Relaxed surfaces of Ac3C4 (Cmmm)

Miller indices refer to the conventional cell with roughly a = 13.9 Å, b = 4.4 Å, c = 4.3 Å. A slab's termination, or an adsorbate's site, needn't be the most stable one. Unless it was free, the lattice is the bulk crystal's, which may come from another functional.

A (021) slab (30 Ac and 40 C atoms), relaxed in r2SCAN:
70
Lattice="8.4728 0 0 2.9493 16.0202 0 0 0 26.2751" pbc="T T F"
Ac 8.32 3.813 7.736
Ac 3.791 1.58 8.013
Ac 6.204 8.126 8.21
C 8.189 6.457 8.495
C 6.567 2.246 8.716
Ac 8.44 0.23 8.864
C 5.596 15.435 9.015
C 4.103 9.361 9.076
C 8.156 5.785 9.638
Ac 2.242 7.151 9.628
C 3.026 9.641 9.749
C 5.329 14.303 9.717
C 6.005 1.46 9.764
Ac 3.275 12.381 9.805
Ac 5.625 4.357 10.126
Ac 8.021 14.867 10.06
C 4.761 1.7 10.515
C 1.923 9.911 10.504
C 8.422 4.837 10.565
C 5.849 13.28 10.556
Ac 7.869 11.006 10.75
Ac 2.126 3.067 11.099
C 9.868 9.109 11.612
C 5.348 12.427 11.619
C 4.285 1.096 11.755
C 8.102 4.364 11.888
Ac 7.882 7.354 12.021
Ac 4.502 9.79 12.07
Ac 5.049 15.444 12.236
Ac 7.15 1.795 12.257
C 2.187 8.052 12.323
C 4.1 12.709 12.419
C 4.968 0.04 12.559
C 6.855 4.707 12.648
Ac 4.351 6.103 13.138
Ac 10.062 14.113 13.138
C 1.848 7.499 13.628
C 3.735 12.166 13.716
C 7.552 15.516 13.857
C 6.515 4.154 13.953
Ac 10.025 10.411 14.018
Ac 6.603 12.782 14.039
Ac 4.201 2.415 14.205
Ac 9.293 4.852 14.254
C 9.073 7.842 14.387
C 4.418 11.109 14.52
C 7.307 3.097 14.663
C 6.304 15.799 14.657
Ac 6.577 9.139 15.176
Ac 0.833 1.2 15.526
C 8.753 7.368 15.71
C 5.802 14.946 15.719
C 6.78 2.295 15.771
C 3.941 10.505 15.76
Ac 3.077 7.849 16.149
Ac 3.63 13.359 16.215
C 5.676 2.564 16.527
C 2.697 10.746 16.511
Ac 8.377 15.845 16.471
Ac 6.461 5.055 16.647
C 9.019 6.421 16.637
C 6.323 13.923 16.558
C 4.6 2.844 17.199
C 6.056 12.791 17.26
Ac 8.735 11.976 17.411
C 2.135 9.96 17.559
C 8.987 5.748 17.78
Ac 2.498 4.08 18.065
Ac 4.911 10.626 18.262
Ac 8.856 8.392 18.539

A (110) slab (12 Ac and 16 C atoms), relaxed in r2SCAN:
28
Lattice="4.2934 0 0 0 7.3045 0 0 0 32.6615" pbc="T T F"
Ac 2.147 3.402 7.532
C 0 2.033 8.273
Ac 0 6.811 9.227
C 0 2.934 9.269
C 0 4.124 9.901
Ac 2.147 2.726 11.155
C 0 4.776 11.191
C 0 4.001 12.478
Ac 2.147 6.083 12.471
C 0 4.522 13.831
Ac 0 1.538 14.078
C 0 5.928 14.315
Ac 2.147 4.39 15.596
C 0 6.416 15.698
C 0 5.621 16.964
Ac 2.147 0.342 17.065
C 0 6.108 18.346
Ac 0 3.194 18.584
C 0 0.21 18.83
C 0 0.731 20.184
Ac 2.147 5.954 20.19
Ac 2.147 2.006 21.507
C 0 7.26 21.47
C 0 0.608 22.761
C 0 1.798 23.393
Ac 0 5.226 23.434
C 0 2.699 24.389
Ac 2.147 1.33 25.129
